Relaxed structures: Fddd Sc2Te3(001) on R-3 Ba2BiSbO6(11-20)

2 cells of Sc2Te3(001) on 2 of Ba2BiSbO6(11-20), with [100] along [2-201]; the film is strained by +3.8% and +2.5% in the plane and −1.4% along its normal. The learned potential PET-MAD placed the film on the substrate, for up to three pairs of terminations. DFT then relaxed up to 6 Å on each side of the interface, with the rest of the substrate held and the rest of the film rigid, and the same atoms of each slab alone.

The interface (24 Ba, 12 Bi, 72 O, 12 Sb, 32 Sc and 48 Te atoms), relaxed in r2SCAN+rVV10:
200
Lattice="-0.1034 8.5416 0 -12.0289 0 0 0 0 56" pbc="T T F"
O -10.361 0.005 7.235
O -4.347 0.005 7.235
O -6.734 4.296 7.166
O -0.72 4.296 7.166
Bi -8.577 4.273 8.018
Bi -2.563 4.273 8.018
Ba -11.696 2.189 8.231
Ba -5.681 2.189 8.231
Ba -11.764 6.415 8.272
Ba -5.749 6.415 8.272
Sb -8.898 0.03 8.444
Sb -2.883 0.03 8.444
O -8.757 2.019 8.381
O -2.742 2.019 8.381
O -8.836 6.58 8.486
O -2.821 6.58 8.486
O -7.04 0.059 9.06
O -1.025 0.059 9.06
O -7.597 4.21 9.933
O -1.582 4.21 9.933
O -10.673 4.189 9.969
O -4.659 4.189 9.969
O -9.928 0.081 10.098
O -3.914 0.081 10.098
O -12.089 6.307 11.101
O -6.074 6.307 11.101
Bi -11.941 0.001 11.342
Bi -5.927 0.001 11.342
Ba -9.03 2.316 11.295
Ba -3.016 2.316 11.295
Sb -6.08 4.313 11.3
Sb -0.066 4.313 11.3
Ba -9.093 6.304 11.281
Ba -3.079 6.304 11.281
O -6.088 2.329 11.533
O -0.073 2.329 11.533
O -7.613 4.459 12.577
O -1.599 4.459 12.577
O -10.382 8.325 12.822
O -4.368 8.325 12.822
O -10.823 4.488 12.865
O -4.809 4.488 12.865
O -7.578 8.354 13.11
O -1.563 8.354 13.11
O -9.025 1.977 14.072
O -3.011 1.977 14.072
Sb -9.022 0 14.36
Sb -3.007 0 14.36
Ba -6.05 2.129 14.36
Ba -0.035 2.129 14.36
Bi -9.073 4.271 14.36
Bi -3.059 4.271 14.36
Ba -12.097 6.413 14.36
Ba -6.083 6.413 14.36
O -9.122 6.564 14.648
O -3.107 6.564 14.648
O -10.569 0.188 15.61
O -4.555 0.188 15.61
O -7.765 0.217 15.898
O -1.75 0.217 15.898
O -7.323 4.054 15.855
O -1.309 4.054 15.855
O -10.533 4.083 16.143
O -4.519 4.083 16.143
O -12.084 6.248 17.105
O -6.07 6.248 17.105
Bi -6.014 0 17.393
Bi 0 0 17.393
Ba -9.038 2.142 17.393
Ba -3.024 2.142 17.393
Sb -6.066 4.271 17.393
Sb -0.052 4.271 17.393
Ba -9.108 6.4 17.393
Ba -3.094 6.4 17.393
O -6.063 2.294 17.681
O -0.048 2.294 17.681
O -7.613 4.459 18.643
O -1.599 4.459 18.643
O -10.823 4.488 18.931
O -4.809 4.488 18.931
O -10.382 8.325 18.888
O -4.368 8.325 18.888
O -7.578 8.354 19.176
O -1.563 8.354 19.176
O -9.062 1.949 20.201
O -3.038 1.924 20.276
Bi -9.083 4.272 20.371
Bi -3.073 4.283 20.404
Sb -9.099 8.517 20.419
Sb -3.074 8.487 20.429
Ba -6.03 2.049 20.485
Ba -0.027 2.055 20.489
Ba -6.1 6.411 20.465
Ba -12.09 6.453 20.495
O -9.037 6.54 20.676
O -2.97 6.499 20.651
O -10.4 0.068 21.788
O -1.508 0.136 21.844
O -4.516 8.489 21.768
O -7.603 0.224 21.913
O -7.482 3.904 21.917
O -1.437 4.08 21.98
O -10.605 4.264 22.133
O -4.595 4.406 22.351
O -6.58 6.287 23.067
Ba -9.165 2.08 23.3
O -5.836 2.141 23.262
O -0.22 6.208 23.287
Ba -3.115 2.13 23.398
O -11.986 2.278 23.442
Sb -6.251 4.229 23.442
Sb -0.085 4.245 23.412
Ba -3.087 6.392 23.444
Ba -9.26 6.519 23.359
Bi -6.192 8.504 23.492
Bi -0.3 0.037 23.702
O -2.134 0.029 24.57
O -7.92 0.084 24.814
O -1.524 4.236 24.821
O -10.536 4.36 24.787
Te -4.748 0.029 26.621
Te -10.67 0.093 26.605
Te -4.619 4.331 26.574
Sc -7.682 0.081 26.686
Sc -1.762 4.287 26.716
Te -10.816 4.346 26.771
Sc -4.674 2.179 28.528
Sc -4.728 6.446 28.546
Sc -10.664 2.033 28.621
Te -1.665 2.099 28.577
Te -7.712 2.254 28.589
Te -7.761 6.417 28.562
Te -1.751 6.508 28.573
Sc -10.748 6.664 28.594
Te -10.807 4.373 30.4
Sc -1.737 4.296 30.531
Sc -7.613 0.039 30.551
Te -4.708 0.062 30.585
Te -4.654 4.278 30.589
Te -10.59 0.072 30.691
Te -7.624 2.122 32.611
Sc -4.662 2.155 32.63
Te -1.703 2.189 32.614
Sc -10.728 6.426 32.63
Te -1.661 6.393 32.611
Te -7.769 6.46 32.614
Te -10.651 0.009 34.627
Sc -7.644 0.023 34.639
Te -4.637 0.033 34.627
Sc -1.629 0.018 34.617
Te -10.703 4.303 34.627
Sc -7.695 4.288 34.617
Te -4.688 4.28 34.627
Sc -1.682 4.294 34.639
Te -1.696 2.125 36.641
Te -7.628 2.185 36.64
Sc -4.66 2.156 36.626
Sc -10.726 6.427 36.626
Te -7.763 6.395 36.641
Te -1.665 6.455 36.64
Sc -1.629 0.018 38.723
Te -4.591 0.053 38.709
Te -10.658 4.324 38.709
Sc -7.695 4.289 38.723
Te -4.735 4.261 38.709
Te -10.801 8.531 38.709
Te -1.651 2.145 40.72
Sc -10.676 2.16 40.711
Te -7.672 2.167 40.723
Sc -4.661 2.155 40.736
Sc -10.727 6.425 40.736
Te -7.717 6.416 40.72
Sc -4.713 6.431 40.711
Te -1.71 6.438 40.723
Sc -1.63 0.019 42.721
Te -10.697 0.054 42.736
Te -10.658 4.258 42.738
Sc -7.696 4.29 42.721
Te -4.734 4.325 42.736
Te -4.695 8.529 42.738
Sc -10.678 2.157 44.726
Sc -4.715 6.427 44.726
Te -1.588 2.112 44.813
Te -7.738 2.2 44.816
Te -7.654 6.383 44.813
Te -1.775 6.471 44.816
Te -4.654 0.102 46.699
Te -4.68 4.214 46.702
Te -10.72 4.373 46.699
Te -10.746 8.485 46.702
Sc -7.649 0.022 46.892
Sc -1.632 0.024 46.907
Sc -7.698 4.295 46.907
Sc -1.686 4.293 46.892
Sc -10.681 2.158 48.369
Sc -4.718 6.429 48.369
Te -7.893 2.14 48.891
Te -1.437 2.17 48.885
Te -7.503 6.441 48.885
Te -1.93 6.411 48.891

The strained slab of Fddd Sc2Te3(001) alone (32 Sc and 48 Te atoms), relaxed in r2SCAN+rVV10:
80
Lattice="-0.1034 8.5416 0 -12.0289 0 0 0 0 35.84" pbc="T T F"
Te -10.418 0.013 6.708
Te -10.928 4.253 6.708
Te -4.456 4.283 6.708
Te -4.965 8.523 6.708
Sc -1.677 4.268 7.188
Sc -7.744 8.539 7.189
Sc -10.673 2.134 8.703
Sc -4.658 2.132 8.695
Sc -10.725 6.404 8.696
Sc -4.711 6.404 8.703
Te -1.639 2.058 8.875
Te -7.678 2.208 8.874
Te -7.705 6.328 8.875
Te -1.716 6.479 8.875
Te -4.696 0.039 10.78
Te -4.618 4.226 10.779
Te -10.762 4.31 10.779
Te -10.684 8.497 10.779
Sc -1.676 4.268 10.867
Sc -7.742 8.539 10.867
Te -7.617 2.1 12.855
Sc -4.655 2.134 12.874
Te -1.696 2.168 12.859
Sc -10.721 6.404 12.874
Te -7.762 6.439 12.859
Te -1.654 6.371 12.855
Sc -7.637 0.001 14.883
Te -4.63 0.011 14.872
Te -10.696 4.282 14.872
Sc -7.688 4.267 14.862
Te -4.681 4.259 14.872
Sc -1.675 4.272 14.883
Te -10.747 8.529 14.872
Sc -1.726 8.538 14.862
Sc -4.653 2.134 16.871
Te -1.69 2.103 16.886
Te -7.621 2.163 16.885
Sc -10.719 6.405 16.871
Te -7.756 6.374 16.886
Te -1.658 6.434 16.885
Te -4.584 0.032 18.954
Te -4.728 4.239 18.954
Te -10.651 4.303 18.954
Sc -7.688 4.268 18.968
Te -10.794 8.51 18.954
Sc -1.726 8.539 18.968
Sc -10.669 2.138 20.956
Te -7.665 2.146 20.968
Sc -4.654 2.133 20.981
Te -1.644 2.124 20.965
Sc -10.72 6.404 20.981
Te -7.711 6.395 20.965
Sc -4.706 6.409 20.956
Te -1.703 6.417 20.968
Te -10.69 0.033 22.98
Te -10.651 4.237 22.983
Sc -7.689 4.269 22.966
Te -4.727 4.304 22.98
Te -4.688 8.507 22.983
Sc -1.727 8.54 22.966
Sc -10.671 2.135 24.971
Sc -4.709 6.406 24.971
Te -1.581 2.09 25.057
Te -7.731 2.178 25.06
Te -7.647 6.361 25.057
Te -1.768 6.449 25.06
Te -4.647 0.081 26.943
Te -4.673 4.192 26.947
Te -10.713 4.352 26.943
Te -10.739 8.463 26.947
Sc -7.642 0 27.137
Sc -1.68 4.271 27.137
Sc -1.625 0.003 27.151
Sc -7.691 4.274 27.151
Sc -10.674 2.136 28.613
Sc -4.711 6.407 28.613
Te -7.886 2.119 29.135
Te -1.43 2.149 29.13
Te -7.496 6.42 29.13
Te -1.923 6.389 29.135

The interface (24 Ba, 12 Bi, 72 O, 12 Sb, 32 Sc and 48 Te atoms), relaxed in r2SCAN+rVV10:
200
Lattice="-0.1034 8.5416 0 -12.0289 0 0 0 0 56" pbc="T T F"
O -11.348 4.296 7.306
O -5.334 4.296 7.306
O -7.792 8.514 7.346
O -1.778 8.514 7.346
Bi -9.514 4.289 8.181
Bi -3.5 4.289 8.181
Ba -6.373 2.16 8.279
Ba -0.358 2.16 8.279
Ba -6.419 6.386 8.355
Ba -0.404 6.386 8.355
O -9.287 2.007 8.487
O -3.272 2.007 8.487
Sb -9.132 0.021 8.575
Sb -3.117 0.021 8.575
O -9.387 6.573 8.639
O -3.373 6.573 8.639
O -11.002 0.048 9.155
O -4.987 0.048 9.155
O -7.334 4.133 9.884
O -1.319 4.133 9.884
O -8.119 0.083 10.242
O -2.105 0.083 10.242
O -10.436 4.222 10.163
O -4.422 4.222 10.163
O -6.091 6.296 11.166
O -0.076 6.296 11.166
Bi -6.057 0.004 11.409
Bi -0.042 0.004 11.409
Ba -9.053 2.303 11.395
Ba -3.039 2.303 11.395
Sb -6.076 4.305 11.363
Sb -0.062 4.305 11.363
Ba -9.137 6.33 11.417
Ba -3.122 6.33 11.417
O -12.019 2.326 11.626
O -6.004 2.326 11.626
O -7.613 4.459 12.641
O -1.599 4.459 12.641
O -10.823 4.488 12.929
O -4.809 4.488 12.929
O -10.382 8.325 12.887
O -4.368 8.325 12.887
O -7.578 8.354 13.174
O -1.563 8.354 13.174
O -9.025 1.977 14.137
O -3.011 1.977 14.137
Sb -9.022 0 14.424
Sb -3.007 0 14.424
Ba -6.05 2.129 14.424
Ba -0.035 2.129 14.424
Bi -9.073 4.271 14.424
Bi -3.059 4.271 14.424
Ba -12.097 6.413 14.424
Ba -6.083 6.413 14.424
O -9.122 6.564 14.712
O -3.107 6.564 14.712
O -10.569 0.188 15.674
O -4.555 0.188 15.674
O -7.323 4.054 15.92
O -1.309 4.054 15.92
O -7.765 0.217 15.962
O -1.75 0.217 15.962
O -10.533 4.083 16.207
O -4.519 4.083 16.207
O -12.084 6.248 17.17
O -6.07 6.248 17.17
Bi -6.014 0 17.457
Bi 0 0 17.457
Ba -9.038 2.142 17.457
Ba -3.024 2.142 17.457
Sb -6.066 4.271 17.457
Sb -0.052 4.271 17.457
Ba -9.108 6.4 17.457
Ba -3.094 6.4 17.457
O -6.063 2.294 17.745
O -0.048 2.294 17.745
O -7.613 4.459 18.707
O -1.599 4.459 18.707
O -10.823 4.488 18.995
O -4.809 4.488 18.995
O -10.382 8.325 18.953
O -4.368 8.325 18.953
O -7.578 8.354 19.24
O -1.563 8.354 19.24
O -9.053 1.933 20.28
O -2.98 1.932 20.318
Ba -6.018 2.04 20.463
Ba -12.027 2.147 20.532
Bi -9.052 4.269 20.478
Bi -3.028 4.279 20.483
Ba -12.08 6.404 20.47
Ba -6.069 6.429 20.459
Sb -9.112 8.519 20.519
Sb -3.103 8.498 20.491
O -3.093 6.514 20.706
O -9.136 6.574 20.824
O -7.069 4.164 21.622
O -4.528 0.072 21.752
O -10.545 0.172 21.905
O -1.272 4.232 21.885
O -7.676 0.186 22.015
O -1.74 0.064 22.081
O -10.377 4.088 22.221
O -4.369 4.24 22.576
O -12.033 6.39 23.073
O -0.153 2.166 23.28
O -6.066 6.239 23.284
Sb -6.195 4.253 23.357
Bi -6.045 0.008 23.546
Ba -3.031 2.171 23.513
O -6.01 2.28 23.462
Sb -12.035 4.253 23.466
Ba -3.114 6.366 23.505
Bi -0.165 8.53 23.46
Ba -9.063 2.137 23.623
Ba -9.149 6.347 23.599
O -7.816 4.277 24.362
O -1.934 4.311 24.826
O -7.983 8.482 24.896
O -3.971 8.539 24.96
Te -4.787 4.328 26.479
Te -10.728 0.024 26.651
Te -10.803 4.273 26.672
Sc -1.756 4.303 26.68
Te -4.702 0.024 26.756
Sc -7.929 8.53 26.764
Sc -4.707 2.349 28.55
Te -1.736 2.11 28.568
Sc -10.738 2.178 28.598
Te -7.74 2.216 28.575
Te -7.754 6.337 28.59
Sc -4.723 6.271 28.577
Sc -10.778 6.383 28.59
Te -1.788 6.482 28.585
Te -4.784 0.082 30.429
Sc -7.72 0.002 30.553
Te -10.83 4.286 30.638
Sc -1.716 4.281 30.563
Te -10.748 8.52 30.607
Te -4.678 4.306 30.652
Te -7.671 2.099 32.62
Sc -4.71 2.132 32.639
Te -1.751 2.167 32.623
Sc -10.776 6.403 32.639
Te -7.817 6.437 32.623
Te -1.709 6.37 32.62
Sc -7.692 0 34.648
Te -4.685 0.01 34.637
Te -10.751 4.281 34.637
Sc -7.743 4.266 34.626
Te -4.736 4.257 34.636
Sc -1.729 4.271 34.648
Te -10.802 8.528 34.636
Sc -1.78 8.536 34.626
Sc -4.708 2.133 36.635
Te -1.744 2.102 36.65
Te -7.676 2.162 36.649
Sc -10.774 6.404 36.635
Te -7.811 6.373 36.65
Te -1.713 6.433 36.649
Te -4.639 0.031 38.719
Te -4.783 4.238 38.718
Te -10.705 4.301 38.719
Sc -7.743 4.266 38.732
Te -10.849 8.509 38.718
Sc -1.781 8.537 38.732
Sc -10.724 2.137 40.72
Te -7.72 2.144 40.732
Sc -4.709 2.132 40.745
Te -1.699 2.123 40.73
Sc -10.775 6.402 40.745
Te -7.765 6.393 40.73
Sc -4.761 6.408 40.72
Te -1.758 6.415 40.732
Te -10.745 0.032 42.745
Te -10.706 4.235 42.747
Sc -7.744 4.268 42.73
Te -4.782 4.302 42.745
Te -4.743 8.506 42.747
Sc -1.781 8.538 42.73
Sc -10.726 2.134 44.735
Sc -4.763 6.405 44.735
Te -1.635 2.089 44.822
Te -7.786 2.177 44.825
Te -7.702 6.36 44.822
Te -1.823 6.448 44.825
Te -4.702 0.08 46.708
Te -4.728 4.191 46.711
Te -10.768 4.35 46.708
Te -10.794 8.462 46.711
Sc -1.68 0.002 46.916
Sc -7.746 4.272 46.916
Sc -1.734 4.27 46.901
Sc -7.801 8.54 46.901
Sc -10.729 2.135 48.378
Sc -4.766 6.406 48.378
Te -7.941 2.117 48.9
Te -1.485 2.147 48.894
Te -7.551 6.418 48.894
Te -1.978 6.388 48.9
